Relaxed structures from a DFT study of gaseous SnH; name: tin monohydride

They can include metastable forms and fragments. An ion may have rearranged or come apart. Learned potentials proposed many of the starting structures.

The neutral form of SnH (1 H and 1 Sn atoms, doublet), relaxed in ωB97X-D3(BJ):
2
pbc="F F F"
Sn 0.05 -0.473 -0.745
H -0.05 0.473 0.745

The cation of SnH (1 H and 1 Sn atoms, charge +1, singlet), relaxed in ωB97X-D3(BJ):
2
pbc="F F F"
Sn 0.071 -0.481 -0.727
H -0.071 0.481 0.727

The anion of SnH (1 H and 1 Sn atoms, charge -1, triplet), relaxed in ωB97X-D3(BJ):
2
pbc="F F F"
Sn 0.07 -0.461 -0.771
H -0.07 0.461 0.771
